Relaxed structures from a DFT study of these cases:
- H2 adsorbed on amorphous Ta2O5 with 4.7 OH per nm², carrying the product of O-H* + Ru(tmm)(CO)3 → O-Ru(CO)3(tmm·H)*
- the reaction Ru(CO)3(tmm·H)* + H2 → RuH(CO)3(tmm·H)* + H* (with that H on an atom that held the fragment, and then RuC7H8O3 leaves to the gas) on amorphous Ta2O5 with 4.7 OH per nm², carrying the product of O-H* + Ru(tmm)(CO)3 → O-Ru(CO)3(tmm·H)*
- the reaction Ru(CO)3(tmm·H)* + H2 → Ru(CO)2(tmm·H)(H2)* + CO on amorphous Ta2O5 with 4.7 OH per nm², carrying the product of O-H* + Ru(tmm)(CO)3 → O-Ru(CO)3(tmm·H)*
- the reaction Ru(CO)3(tmm·H)* + H2 → RuH(CO)3* + tmm·H2 on amorphous Ta2O5 with 4.7 OH per nm², carrying the product of O-H* + Ru(tmm)(CO)3 → O-Ru(CO)3(tmm·H)*

They can include metastable forms and reference structures, such as a clean host or a free molecule. Learned potentials proposed many of the starting structures, and made any amorphous part.

A slab (C7H20O69RuTa24), relaxed in r2SCAN+rVV10 with the first 49 atoms held:
121
Lattice="11.1278 0 0 -0.443 11.4116 0 0 0 30" pbc="T T F"
H 3.724 9.519 6
H 2.882 7.387 6.176
O 2.842 9.295 6.318
O 2.924 6.495 6.567
H 0.595 9.244 6.573
H 1.854 0.684 7.546
O 0.745 9.534 7.479
H 6.773 5.905 7.679
O 9.882 7.999 7.74
O 7.698 6.181 7.752
O 4.599 10.292 7.785
O 2.536 0.328 8.125
O 4.84 5.154 8.054
Ta 2.679 9.712 8.248
Ta 3.183 6.081 8.387
O 7.596 0.341 8.471
O 9.711 10.951 8.577
H 5.228 4.592 8.747
O 1.61 5.16 8.701
O 10.525 2.332 8.774
O 10.202 5.142 8.752
Ta 9.133 6.652 8.841
O 3.209 7.957 8.753
Ta 5.841 0.005 9.033
O 1.934 2.64 8.963
Ta 10.502 9.309 9.037
O 4.866 1.625 9.154
Ta 9.224 1.087 9.33
Ta 0.372 3.85 9.551
O 7.918 2.576 9.663
O 1.227 9.526 9.707
Ta 3.028 1.444 9.814
O 8.508 8.423 9.819
O 3.427 10.754 9.916
O -0.254 7.551 10.128
O 3.652 5.792 10.381
O 8.093 5.994 10.474
O 5.946 4.169 10.618
O 5.814 10.594 10.649
Ta 7.89 4.029 10.814
O 9.86 3.814 10.904
O 9.649 0.663 11.041
O 5.704 8.032 10.97
O 10.435 9.963 11.014
O 1.763 1.004 11.234
O 3.557 2.826 11.165
O 1.224 3.877 11.188
Ta 7.494 7.897 11.373
O 2.809 8.551 11.393
Ta 4.327 4.612 11.55
Ta 0.815 8.426 11.54
Ta 4.382 9.507 11.608
Ta -0.209 11.394 12.223
O 1.226 6.753 12.393
O 7.708 9.364 12.514
O 3.782 11.213 12.493
O -0.038 2.016 12.572
O 8.012 3.5 12.579
Ta 1.958 2.708 12.716
O 10.215 8.098 12.707
O 0.996 9.978 12.725
O 2.918 4.593 12.947
O 5.357 5.523 12.891
Ta 10.052 3.592 12.954
O 9.972 5.43 12.96
O 7.691 6.792 12.987
O 4.803 9.002 13.348
O 3.575 2.291 13.688
O 9.706 11.085 13.705
O 1.646 0.867 13.771
O 0.795 3.915 13.844
Ta 1.748 5.839 14.007
Ta 3.516 0.377 14.071
Ta 9.653 7.003 14.051
O 3.052 7.17 14.219
Ta 8.197 10.156 14.234
O 6.691 11.28 14.193
Ta 6.472 5.964 14.325
O 9.391 3.208 14.721
O 0.145 6.649 14.906
O 8.649 8.435 14.964
O 2.881 10.082 15.028
O 8.32 5.674 15.143
Ta 3.983 8.544 15.151
O 6.266 4.3 15.272
O 5.654 7.262 15.275
O 4.892 0.768 15.404
H 0.125 0.766 15.577
Ta 8.009 3.782 15.849
O 2.363 5.278 15.807
Ta 6.6 0.315 16.049
H 9.678 1.342 16.144
O 7.43 2.015 16.232
O 5.408 9.687 16.153
O 7.969 10.674 16.219
H 1.965 4.536 16.268
C 10.71 1.172 16.426
H 6.103 9.087 16.452
H 0.011 2.148 16.674
H 0.472 10.283 16.659
H 2.966 6.884 16.753
O 3.305 7.8 16.768
O 9.397 7.023 17.462
C 9.126 8.135 17.479
C 10.806 0.321 17.642
O 8.602 4.21 17.59
C -0.005 10.552 17.597
H 8.932 5.086 17.818
O 6.184 0.278 17.939
Ru 8.92 9.964 18.035
H 5.069 11.125 18.328
H 0.48 10.15 18.479
H 9.254 1.431 18.621
C 9.953 0.611 18.742
C 7.222 9.712 18.903
O 6.351 9.404 19.574
C 9.656 9.419 19.645
H 10.294 0.459 19.76
H 7.092 1.135 20.235
O 10.086 9.078 20.648
H 7.301 1.194 20.947

A slab (C7H20O69RuTa24), relaxed in r2SCAN+rVV10 with the first 49 atoms held:
121
Lattice="11.1278 0 0 -0.443 11.4116 0 0 0 30" pbc="T T F"
H 3.724 9.519 6
H 2.882 7.387 6.176
O 2.842 9.295 6.318
O 2.924 6.495 6.567
H 0.595 9.244 6.573
H 1.854 0.684 7.546
O 0.745 9.534 7.479
H 6.773 5.905 7.679
O 9.882 7.999 7.74
O 7.698 6.181 7.752
O 4.599 10.292 7.785
O 2.536 0.328 8.125
O 4.84 5.154 8.054
Ta 2.679 9.712 8.248
Ta 3.183 6.081 8.387
O 7.596 0.341 8.471
O 9.711 10.951 8.577
H 5.228 4.592 8.747
O 1.61 5.16 8.701
O 10.525 2.332 8.774
O 10.202 5.142 8.752
Ta 9.133 6.652 8.841
O 3.209 7.957 8.753
Ta 5.841 0.005 9.033
O 1.934 2.64 8.963
Ta 10.502 9.309 9.037
O 4.866 1.625 9.154
Ta 9.224 1.087 9.33
Ta 0.372 3.85 9.551
O 7.918 2.576 9.663
O 1.227 9.526 9.707
Ta 3.028 1.444 9.814
O 8.508 8.423 9.819
O 3.427 10.754 9.916
O -0.254 7.551 10.128
O 3.652 5.792 10.381
O 8.093 5.994 10.474
O 5.946 4.169 10.618
O 5.814 10.594 10.649
Ta 7.89 4.029 10.814
O 9.86 3.814 10.904
O 9.649 0.663 11.041
O 5.704 8.032 10.97
O 10.435 9.963 11.014
O 1.763 1.004 11.234
O 3.557 2.826 11.165
O 1.224 3.877 11.188
Ta 7.494 7.897 11.373
O 2.809 8.551 11.393
Ta 0.814 8.428 11.543
Ta 4.326 4.612 11.551
Ta 4.378 9.515 11.619
Ta -0.213 11.401 12.216
O 1.23 6.759 12.402
O -0.041 2.027 12.549
O 7.704 9.371 12.494
O 3.742 11.182 12.546
O 8.015 3.512 12.588
Ta 1.958 2.701 12.714
O 10.211 8.093 12.705
O 0.982 9.976 12.736
O 2.922 4.584 12.949
O 5.369 5.511 12.893
Ta 10.051 3.591 12.955
O 9.973 5.427 12.985
O 7.704 6.798 13
O 4.829 8.973 13.342
O 3.558 2.268 13.692
O 9.664 11.115 13.664
O 1.604 0.866 13.766
O 0.795 3.911 13.846
Ta 1.748 5.829 14.009
Ta 3.452 0.357 14.118
Ta 9.655 7.018 14.067
O 3.085 7.129 14.216
Ta 8.181 10.166 14.21
O 6.635 11.251 14.174
Ta 6.497 5.938 14.322
O 9.414 3.141 14.735
O 0.152 6.66 14.905
O 8.672 8.471 14.976
O 2.904 10.021 15
Ta 4.018 8.5 15.138
O 8.348 5.663 15.168
O 6.305 4.264 15.251
O 5.685 7.228 15.283
O 4.857 0.766 15.432
H 10.651 0.619 15.746
Ta 8.043 3.754 15.85
O 2.341 5.272 15.815
Ta 6.573 0.316 16.02
H 0.145 10.628 15.951
O 5.431 9.674 16.144
O 7.997 10.771 16.149
H 0.558 2.83 16.21
O 7.413 2.013 16.26
H 1.9 4.553 16.275
C 0.145 0.075 16.456
H 6.115 9.09 16.493
H 2.978 6.875 16.764
O 3.339 7.782 16.77
C 1.19 0.956 17.024
C 0.828 2.403 17.182
H 2.237 10.877 17.226
C 2.416 0.511 17.34
O 10.425 7.944 17.46
C 9.975 8.988 17.516
H 1.652 2.967 17.624
O 8.658 4.181 17.595
H 3.174 1.179 17.732
H 9.5 1.143 17.834
H -0.046 2.541 17.83
H 8.997 5.047 17.839
Ru 9.269 10.708 17.822
O 6.299 0.183 17.945
H 8.858 0.904 18.25
H 5.276 10.931 18.326
C 7.831 9.984 18.977
C 10.47 10.865 19.251
O 7.148 9.47 19.729
O 0.079 10.963 20.117

A slab (C7H18O69RuTa24), relaxed in r2SCAN+rVV10 with the first 49 atoms held:
119
Lattice="11.1278 0 0 -0.443 11.4116 0 0 0 30" pbc="T T F"
H 3.724 9.519 6
H 2.882 7.387 6.176
O 2.842 9.295 6.318
O 2.924 6.495 6.567
H 0.595 9.244 6.573
H 1.854 0.684 7.546
O 0.745 9.534 7.479
H 6.773 5.905 7.679
O 9.882 7.999 7.74
O 7.698 6.181 7.752
O 4.599 10.292 7.785
O 2.536 0.328 8.125
O 4.84 5.154 8.054
Ta 2.679 9.712 8.248
Ta 3.183 6.081 8.387
O 7.596 0.341 8.471
O 9.711 10.951 8.577
H 5.228 4.592 8.747
O 1.61 5.16 8.701
O 10.525 2.332 8.774
O 10.202 5.142 8.752
Ta 9.133 6.652 8.841
O 3.209 7.957 8.753
Ta 5.841 0.005 9.033
O 1.934 2.64 8.963
Ta 10.502 9.309 9.037
O 4.866 1.625 9.154
Ta 9.224 1.087 9.33
Ta 0.372 3.85 9.551
O 7.918 2.576 9.663
O 1.227 9.526 9.707
Ta 3.028 1.444 9.814
O 8.508 8.423 9.819
O 3.427 10.754 9.916
O -0.254 7.551 10.128
O 3.652 5.792 10.381
O 8.093 5.994 10.474
O 5.946 4.169 10.618
O 5.814 10.594 10.649
Ta 7.89 4.029 10.814
O 9.86 3.814 10.904
O 9.649 0.663 11.041
O 5.704 8.032 10.97
O 10.435 9.963 11.014
O 1.763 1.004 11.234
O 3.557 2.826 11.165
O 1.224 3.877 11.188
Ta 7.494 7.897 11.373
O 2.809 8.551 11.393
Ta 0.812 8.429 11.546
Ta 4.325 4.61 11.551
Ta 4.379 9.514 11.619
Ta -0.206 11.405 12.209
O 1.229 6.768 12.421
O 7.709 9.381 12.481
O -0.039 2.03 12.557
O 8.016 3.519 12.588
O 3.75 11.178 12.56
Ta 1.962 2.703 12.722
O 10.212 8.101 12.714
O 0.982 9.977 12.735
O 5.374 5.497 12.894
Ta 10.053 3.598 12.956
O 2.923 4.586 12.956
O 9.985 5.434 12.983
O 7.702 6.797 12.993
O 4.843 8.96 13.333
O 3.565 2.269 13.702
O 9.684 11.129 13.673
O 1.617 0.865 13.758
O 0.798 3.912 13.85
Ta 1.747 5.83 14.02
Ta 3.467 0.359 14.134
Ta 9.654 7.017 14.073
O 3.108 7.104 14.225
Ta 8.196 10.166 14.195
O 6.675 11.274 14.187
Ta 6.508 5.922 14.319
O 9.404 3.16 14.73
O 0.15 6.674 14.922
O 8.641 8.457 14.957
O 2.943 10.01 14.99
Ta 4.046 8.487 15.134
O 8.35 5.662 15.156
O 6.315 4.25 15.258
O 5.694 7.201 15.292
O 4.896 0.758 15.439
H -0.342 10.14 15.404
H 10.63 1.258 15.576
O 2.303 5.283 15.845
Ta 8.046 3.756 15.873
Ta 6.612 0.312 16.039
O 5.488 9.649 16.102
O 8.069 10.755 16.15
O 7.444 2.005 16.305
H 1.765 4.665 16.346
H 6.173 9.062 16.445
C 0.027 10.242 16.422
C 11.073 1.261 16.571
C 0.988 0.184 16.708
H 0.724 9.44 16.655
H 0.336 2.253 16.8
H 2.975 6.894 16.773
O 3.341 7.8 16.772
C 2.231 0.454 17.139
H 10.213 1.152 17.282
H 2.515 11.075 17.274
H 2.531 1.465 17.395
O 8.672 4.258 17.586
Ru 9.418 10.429 17.711
H 8.861 5.167 17.839
O 9.158 7.471 17.848
C 9.242 8.612 17.767
O 6.284 0.105 17.935
H 5.32 10.8 18.303
C 10.688 10.278 19.084
C 8.056 10.847 19.144
O 0.324 10.156 19.922
O 7.586 10.909 20.177

A slab (C6H20O68RuTa24), relaxed in r2SCAN+rVV10 with the first 49 atoms held:
119
Lattice="11.1278 0 0 -0.443 11.4116 0 0 0 30" pbc="T T F"
H 3.724 9.519 6
H 2.882 7.387 6.176
O 2.842 9.295 6.318
O 2.924 6.495 6.567
H 0.595 9.244 6.573
H 1.854 0.684 7.546
O 0.745 9.534 7.479
H 6.773 5.905 7.679
O 9.882 7.999 7.74
O 7.698 6.181 7.752
O 4.599 10.292 7.785
O 2.536 0.328 8.125
O 4.84 5.154 8.054
Ta 2.679 9.712 8.248
Ta 3.183 6.081 8.387
O 7.596 0.341 8.471
O 9.711 10.951 8.577
H 5.228 4.592 8.747
O 1.61 5.16 8.701
O 10.525 2.332 8.774
O 10.202 5.142 8.752
Ta 9.133 6.652 8.841
O 3.209 7.957 8.753
Ta 5.841 0.005 9.033
O 1.934 2.64 8.963
Ta 10.502 9.309 9.037
O 4.866 1.625 9.154
Ta 9.224 1.087 9.33
Ta 0.372 3.85 9.551
O 7.918 2.576 9.663
O 1.227 9.526 9.707
Ta 3.028 1.444 9.814
O 8.508 8.423 9.819
O 3.427 10.754 9.916
O -0.254 7.551 10.128
O 3.652 5.792 10.381
O 8.093 5.994 10.474
O 5.946 4.169 10.618
O 5.814 10.594 10.649
Ta 7.89 4.029 10.814
O 9.86 3.814 10.904
O 9.649 0.663 11.041
O 5.704 8.032 10.97
O 10.435 9.963 11.014
O 1.763 1.004 11.234
O 3.557 2.826 11.165
O 1.224 3.877 11.188
Ta 7.494 7.897 11.373
O 2.809 8.551 11.393
Ta 0.812 8.424 11.543
Ta 4.327 4.613 11.552
Ta 4.381 9.509 11.607
Ta -0.207 11.402 12.213
O 1.22 6.754 12.402
O 7.698 9.382 12.49
O 3.768 11.207 12.508
O -0.045 2.027 12.56
O 8.008 3.498 12.585
Ta 1.953 2.714 12.714
O 10.208 8.089 12.705
O 0.994 9.98 12.723
O 5.363 5.521 12.891
Ta 10.032 3.581 12.979
O 2.919 4.589 12.951
O 9.962 5.418 12.988
O 7.693 6.803 12.993
O 4.816 9 13.34
O 3.568 2.277 13.688
O 9.718 11.097 13.702
O 1.625 0.869 13.752
O 0.791 3.915 13.845
Ta 1.735 5.828 14.012
Ta 3.469 0.365 14.074
Ta 9.649 7.01 14.068
O 6.669 11.333 14.125
O 3.068 7.14 14.204
Ta 8.21 10.167 14.2
Ta 6.479 5.967 14.325
O 9.395 3.168 14.759
O 0.144 6.658 14.913
O 8.655 8.465 14.949
O 2.868 10.054 14.994
Ta 3.974 8.521 15.129
O 8.321 5.676 15.154
O 6.274 4.29 15.258
O 5.661 7.266 15.27
O 4.821 0.761 15.47
O 2.332 5.282 15.819
Ta 6.576 0.315 15.926
Ta 8.001 3.777 15.866
H 0.555 11.122 15.886
O 5.384 9.718 16.104
O 7.977 10.737 16.098
O 7.369 2.015 16.243
H 10.777 0.72 16.313
H 1.844 4.624 16.32
H 6.046 9.134 16.496
C 0.608 0.343 16.686
H 1.278 1.192 16.829
H 2.985 6.878 16.767
O 3.334 7.791 16.762
H 10.309 9.309 16.819
O 8.554 4.25 17.603
C 10.293 9.73 17.827
C 0.016 10.94 17.934
O 6.227 11.4 17.946
H 8.52 5.144 17.961
O 7.843 7.359 18.014
C 7.95 8.507 18.022
Ru 8.255 10.296 18.112
H 8.8 0.925 18.231
H 5.522 10.865 18.324
H 9.529 0.71 18.357
H 10.59 8.966 18.543
H 1.697 0.741 19.15
C 0.634 11.267 19.077
C 8.442 10.092 19.938
H 0.542 10.65 19.964
O 8.574 9.95 21.07

A slab (C6H20O68RuTa24), relaxed in r2SCAN+rVV10 with the first 49 atoms held:
119
Lattice="11.1278 0 0 -0.443 11.4116 0 0 0 30" pbc="T T F"
H 3.724 9.519 6
H 2.882 7.387 6.176
O 2.842 9.295 6.318
O 2.924 6.495 6.567
H 0.595 9.244 6.573
H 1.854 0.684 7.546
O 0.745 9.534 7.479
H 6.773 5.905 7.679
O 9.882 7.999 7.74
O 7.698 6.181 7.752
O 4.599 10.292 7.785
O 2.536 0.328 8.125
O 4.84 5.154 8.054
Ta 2.679 9.712 8.248
Ta 3.183 6.081 8.387
O 7.596 0.341 8.471
O 9.711 10.951 8.577
H 5.228 4.592 8.747
O 1.61 5.16 8.701
O 10.525 2.332 8.774
O 10.202 5.142 8.752
Ta 9.133 6.652 8.841
O 3.209 7.957 8.753
Ta 5.841 0.005 9.033
O 1.934 2.64 8.963
Ta 10.502 9.309 9.037
O 4.866 1.625 9.154
Ta 9.224 1.087 9.33
Ta 0.372 3.85 9.551
O 7.918 2.576 9.663
O 1.227 9.526 9.707
Ta 3.028 1.444 9.814
O 8.508 8.423 9.819
O 3.427 10.754 9.916
O -0.254 7.551 10.128
O 3.652 5.792 10.381
O 8.093 5.994 10.474
O 5.946 4.169 10.618
O 5.814 10.594 10.649
Ta 7.89 4.029 10.814
O 9.86 3.814 10.904
O 9.649 0.663 11.041
O 5.704 8.032 10.97
O 10.435 9.963 11.014
O 1.763 1.004 11.234
O 3.557 2.826 11.165
O 1.224 3.877 11.188
Ta 7.494 7.897 11.373
O 2.809 8.551 11.393
Ta 0.812 8.422 11.543
Ta 4.325 4.612 11.551
Ta 4.38 9.513 11.607
Ta -0.204 11.402 12.208
O 1.227 6.752 12.398
O 7.691 9.377 12.489
O 3.76 11.211 12.5
O -0.047 2.028 12.56
O 8.004 3.497 12.586
Ta 1.946 2.719 12.718
O 10.214 8.084 12.706
O 0.995 9.981 12.722
O 2.916 4.597 12.949
O 5.359 5.529 12.887
Ta 10.026 3.576 12.984
O 9.964 5.412 12.986
O 7.698 6.801 12.992
O 4.82 9.021 13.351
O 3.557 2.286 13.69
O 9.709 11.095 13.68
O 1.616 0.872 13.769
O 0.788 3.916 13.853
Ta 1.742 5.836 14.016
Ta 3.466 0.365 14.071
Ta 9.653 7.003 14.067
O 6.67 11.331 14.113
O 3.036 7.188 14.227
Ta 8.216 10.157 14.202
Ta 6.476 5.975 14.321
O 9.378 3.148 14.761
O 0.146 6.646 14.917
O 8.678 8.461 14.95
O 2.867 10.069 15.004
O 8.317 5.665 15.147
Ta 3.991 8.543 15.138
O 6.255 4.301 15.256
O 5.662 7.283 15.252
O 4.835 0.78 15.432
O 2.383 5.281 15.802
Ta 6.584 0.301 15.905
Ta 7.979 3.772 15.859
H -0.247 10.786 15.881
H 10.591 0.985 16.086
O 7.996 10.743 16.075
O 5.365 9.768 16.16
O 7.322 2.027 16.266
H 2.006 4.531 16.267
C 0.067 0.213 16.563
H 3.208 2.658 16.631
H 1.064 0.633 16.738
H 3.049 6.89 16.791
O 3.38 7.808 16.784
H 5.851 9.276 16.838
H 2.742 2.498 17.191
O 8.523 4.249 17.602
H -0.321 9.159 17.581
H 8.508 5.163 17.911
O 7.8 7.255 17.867
C 7.821 8.409 17.869
C 10.234 11.204 17.898
O 6.305 11.373 17.945
Ru 8.201 10.229 18.112
H 9.678 1.651 18.263
C 10.346 9.836 18.294
H 6.881 0.769 18.451
C 9.917 0.675 18.674
H 10.545 9.589 19.33
H 9.91 0.605 19.755
C 8.095 9.93 19.921
O 8.011 9.745 21.052

A slab (C7H18O69RuTa24), relaxed in r2SCAN+rVV10 with the first 49 atoms held:
119
Lattice="11.1278 0 0 -0.443 11.4116 0 0 0 30" pbc="T T F"
H 3.724 9.519 6
H 2.882 7.387 6.176
O 2.842 9.295 6.318
O 2.924 6.495 6.567
H 0.595 9.244 6.573
H 1.854 0.684 7.546
O 0.745 9.534 7.479
H 6.773 5.905 7.679
O 9.882 7.999 7.74
O 7.698 6.181 7.752
O 4.599 10.292 7.785
O 2.536 0.328 8.125
O 4.84 5.154 8.054
Ta 2.679 9.712 8.248
Ta 3.183 6.081 8.387
O 7.596 0.341 8.471
O 9.711 10.951 8.577
H 5.228 4.592 8.747
O 1.61 5.16 8.701
O 10.525 2.332 8.774
O 10.202 5.142 8.752
Ta 9.133 6.652 8.841
O 3.209 7.957 8.753
Ta 5.841 0.005 9.033
O 1.934 2.64 8.963
Ta 10.502 9.309 9.037
O 4.866 1.625 9.154
Ta 9.224 1.087 9.33
Ta 0.372 3.85 9.551
O 7.918 2.576 9.663
O 1.227 9.526 9.707
Ta 3.028 1.444 9.814
O 8.508 8.423 9.819
O 3.427 10.754 9.916
O -0.254 7.551 10.128
O 3.652 5.792 10.381
O 8.093 5.994 10.474
O 5.946 4.169 10.618
O 5.814 10.594 10.649
Ta 7.89 4.029 10.814
O 9.86 3.814 10.904
O 9.649 0.663 11.041
O 5.704 8.032 10.97
O 10.435 9.963 11.014
O 1.763 1.004 11.234
O 3.557 2.826 11.165
O 1.224 3.877 11.188
Ta 7.494 7.897 11.373
O 2.809 8.551 11.393
Ta 0.813 8.426 11.542
Ta 4.325 4.611 11.55
Ta 4.383 9.506 11.608
Ta -0.205 11.394 12.219
O 1.224 6.76 12.407
O 7.703 9.368 12.506
O 3.791 11.209 12.505
O -0.035 2.014 12.577
O 8.013 3.505 12.581
Ta 1.962 2.707 12.721
O 10.209 8.098 12.708
O 0.991 9.975 12.731
O 5.359 5.517 12.891
Ta 10.053 3.59 12.954
O 2.917 4.596 12.951
O 9.979 5.428 12.97
O 7.692 6.79 12.984
O 4.809 8.987 13.344
O 3.584 2.295 13.685
O 9.694 11.08 13.685
O 1.658 0.867 13.776
O 0.796 3.912 13.847
Ta 1.746 5.838 14.016
Ta 3.53 0.383 14.084
Ta 9.649 7.005 14.056
O 3.068 7.147 14.228
Ta 8.184 10.158 14.231
O 6.664 11.261 14.2
Ta 6.479 5.956 14.322
O 9.392 3.183 14.719
O 0.139 6.662 14.916
O 8.624 8.436 14.957
O 2.897 10.073 15.014
O 8.329 5.668 15.134
Ta 3.996 8.537 15.145
O 6.28 4.288 15.266
O 5.658 7.244 15.278
O 4.895 0.77 15.43
H 10.511 0.898 15.4
Ta 8.018 3.775 15.85
O 2.318 5.284 15.832
H 0.028 10.091 15.778
Ta 6.616 0.316 16.062
O 5.422 9.673 16.145
H 0.602 1.818 16.246
O 8.017 10.739 16.202
O 7.419 2.021 16.257
H 1.818 4.63 16.326
C 10.818 1.226 16.384
H 6.08 9.076 16.519
H 10.065 1.876 16.822
H 2.959 6.898 16.757
O 3.308 7.811 16.771
C -0.027 10.241 16.852
C 0.024 0.115 17.315
H 0.683 9.644 17.415
C 8.494 8.227 17.509
O 8.639 4.221 17.577
O 8.163 7.133 17.581
H 8.652 5.127 17.902
Ru 9.117 9.985 17.93
O 6.241 0.176 17.951
H 5.188 10.947 18.324
C 10.871 0.329 18.675
H 10.403 1.267 18.953
C 10.089 9.134 19.257
C 7.752 10.337 19.264
H -0.115 11.27 19.455
O 10.675 8.565 20.057
O 7.16 10.448 20.231

A slab (C6H20O68RuTa24), relaxed in r2SCAN+rVV10 with the first 49 atoms held:
119
Lattice="11.1278 0 0 -0.443 11.4116 0 0 0 30" pbc="T T F"
H 3.724 9.519 6
H 2.882 7.387 6.176
O 2.842 9.295 6.318
O 2.924 6.495 6.567
H 0.595 9.244 6.573
H 1.854 0.684 7.546
O 0.745 9.534 7.479
H 6.773 5.905 7.679
O 9.882 7.999 7.74
O 7.698 6.181 7.752
O 4.599 10.292 7.785
O 2.536 0.328 8.125
O 4.84 5.154 8.054
Ta 2.679 9.712 8.248
Ta 3.183 6.081 8.387
O 7.596 0.341 8.471
O 9.711 10.951 8.577
H 5.228 4.592 8.747
O 1.61 5.16 8.701
O 10.525 2.332 8.774
O 10.202 5.142 8.752
Ta 9.133 6.652 8.841
O 3.209 7.957 8.753
Ta 5.841 0.005 9.033
O 1.934 2.64 8.963
Ta 10.502 9.309 9.037
O 4.866 1.625 9.154
Ta 9.224 1.087 9.33
Ta 0.372 3.85 9.551
O 7.918 2.576 9.663
O 1.227 9.526 9.707
Ta 3.028 1.444 9.814
O 8.508 8.423 9.819
O 3.427 10.754 9.916
O -0.254 7.551 10.128
O 3.652 5.792 10.381
O 8.093 5.994 10.474
O 5.946 4.169 10.618
O 5.814 10.594 10.649
Ta 7.89 4.029 10.814
O 9.86 3.814 10.904
O 9.649 0.663 11.041
O 5.704 8.032 10.97
O 10.435 9.963 11.014
O 1.763 1.004 11.234
O 3.557 2.826 11.165
O 1.224 3.877 11.188
Ta 7.494 7.897 11.373
O 2.809 8.551 11.393
Ta 0.811 8.429 11.541
Ta 4.325 4.611 11.552
Ta 4.384 9.505 11.608
Ta -0.21 11.401 12.217
O 1.215 6.761 12.401
O 7.697 9.382 12.479
O 3.8 11.211 12.504
O -0.029 2.025 12.569
O 8.016 3.503 12.586
Ta 1.96 2.717 12.718
O 10.193 8.09 12.691
O 0.974 9.972 12.743
O 2.912 4.605 12.947
O 5.363 5.505 12.898
Ta 10.045 3.585 12.967
O 9.973 5.421 12.991
O 7.685 6.794 12.992
O 4.81 8.977 13.341
O 3.59 2.306 13.678
O 9.685 11.135 13.687
O 1.663 0.871 13.777
O 0.797 3.915 13.851
Ta 1.735 5.845 14.013
Ta 3.541 0.4 14.077
Ta 9.634 7.02 14.059
O 3.055 7.154 14.227
Ta 8.176 10.184 14.196
O 6.633 11.272 14.176
Ta 6.481 5.944 14.331
O 9.413 3.158 14.749
O 0.134 6.687 14.913
O 8.628 8.463 14.937
O 2.919 10.084 15.005
Ta 3.999 8.536 15.144
O 8.331 5.674 15.157
O 6.297 4.268 15.263
O 5.645 7.225 15.285
H 0.245 10.349 15.296
O 4.877 0.792 15.452
O 2.312 5.287 15.828
Ta 8.034 3.768 15.867
Ta 6.606 0.316 16.055
O 5.432 9.667 16.13
O 7.974 10.731 16.128
H 1.232 1.091 16.269
O 7.436 2.016 16.289
H 1.846 4.589 16.294
H 0.186 8.833 16.324
C 0.156 9.917 16.285
H 6.129 9.079 16.449
H 2.943 6.907 16.755
O 3.288 7.821 16.766
H 10.086 0.815 17.088
H 2.649 0.54 17.178
C 1.558 0.64 17.209
C 0.557 10.669 17.393
O 8.642 4.263 17.588
Ru 9.457 10.428 17.634
C 9.29 8.595 17.74
H 8.843 5.173 17.83
O 6.306 0.14 17.949
H 9.897 0.892 17.855
O 9.194 7.458 17.852
H 1.319 1.301 18.043
H 5.425 10.815 18.379
C 0.25 10.191 18.699
H 0.376 9.136 18.916
C 8.365 10.605 19.17
H 0.458 10.846 19.538
O 7.846 10.627 20.19
